Relaxed crystal structures

Ba2InO4 (I4/mmm), relaxed in r2SCAN+rVV10:
{"group": "I4/mmm", "cell": {"a": 4.203, "c": 13.259}, "sites": [["Ba", "4e", 0, 0, 0.3565], ["In", "2a", 0, 0, 0], ["O", "4c", 0, 0.5, 0], ["O", "4e", 0, 0, 0.1628]]}

Cu3InO6 (Cmmm), relaxed in r2SCAN+rVV10:
{"group": "Cmmm", "cell": {"a": 6.841, "b": 9.609, "c": 3.127}, "sites": [["Cu", "2a", 0, 0, 0], ["Cu", "4f", 0.25, 0.25, 0.5], ["In", "2b", 0.5, 0, 0], ["O", "4j", 0, 0.3471, 0.5], ["O", "8p", 0.1939, 0.1276, 0]]}

Cu3InO6 (R-3m), relaxed in r2SCAN+rVV10:
{"group": "R-3m", "cell": {"a": 5.81, "c": 14.969}, "sites": [["In", "3a", 0, 0, 0], ["Cu", "9d", 0.5, 0, 0.5], ["O", "18h", 0.1477, 0.8523, 0.1057]]}

Sc6In2O (Fm-3m), relaxed in r2SCAN+rVV10:
{"group": "Fm-3m", "cell": {"a": 8.949}, "sites": [["Sc", "24e", 0.2505, 0, 0], ["In", "8c", 0.25, 0.25, 0.25], ["O", "4a", 0, 0, 0]]}

Sc6In2O (P-3m1), relaxed in r2SCAN+rVV10:
{"group": "P-3m1", "cell": {"a": 6.318, "c": 5.193}, "sites": [["Sc", "6i", 0.8335, 0.1665, 0.2482], ["In", "2d", "1/3", "2/3", 0.252], ["O", "1a", 0, 0, 0]]}
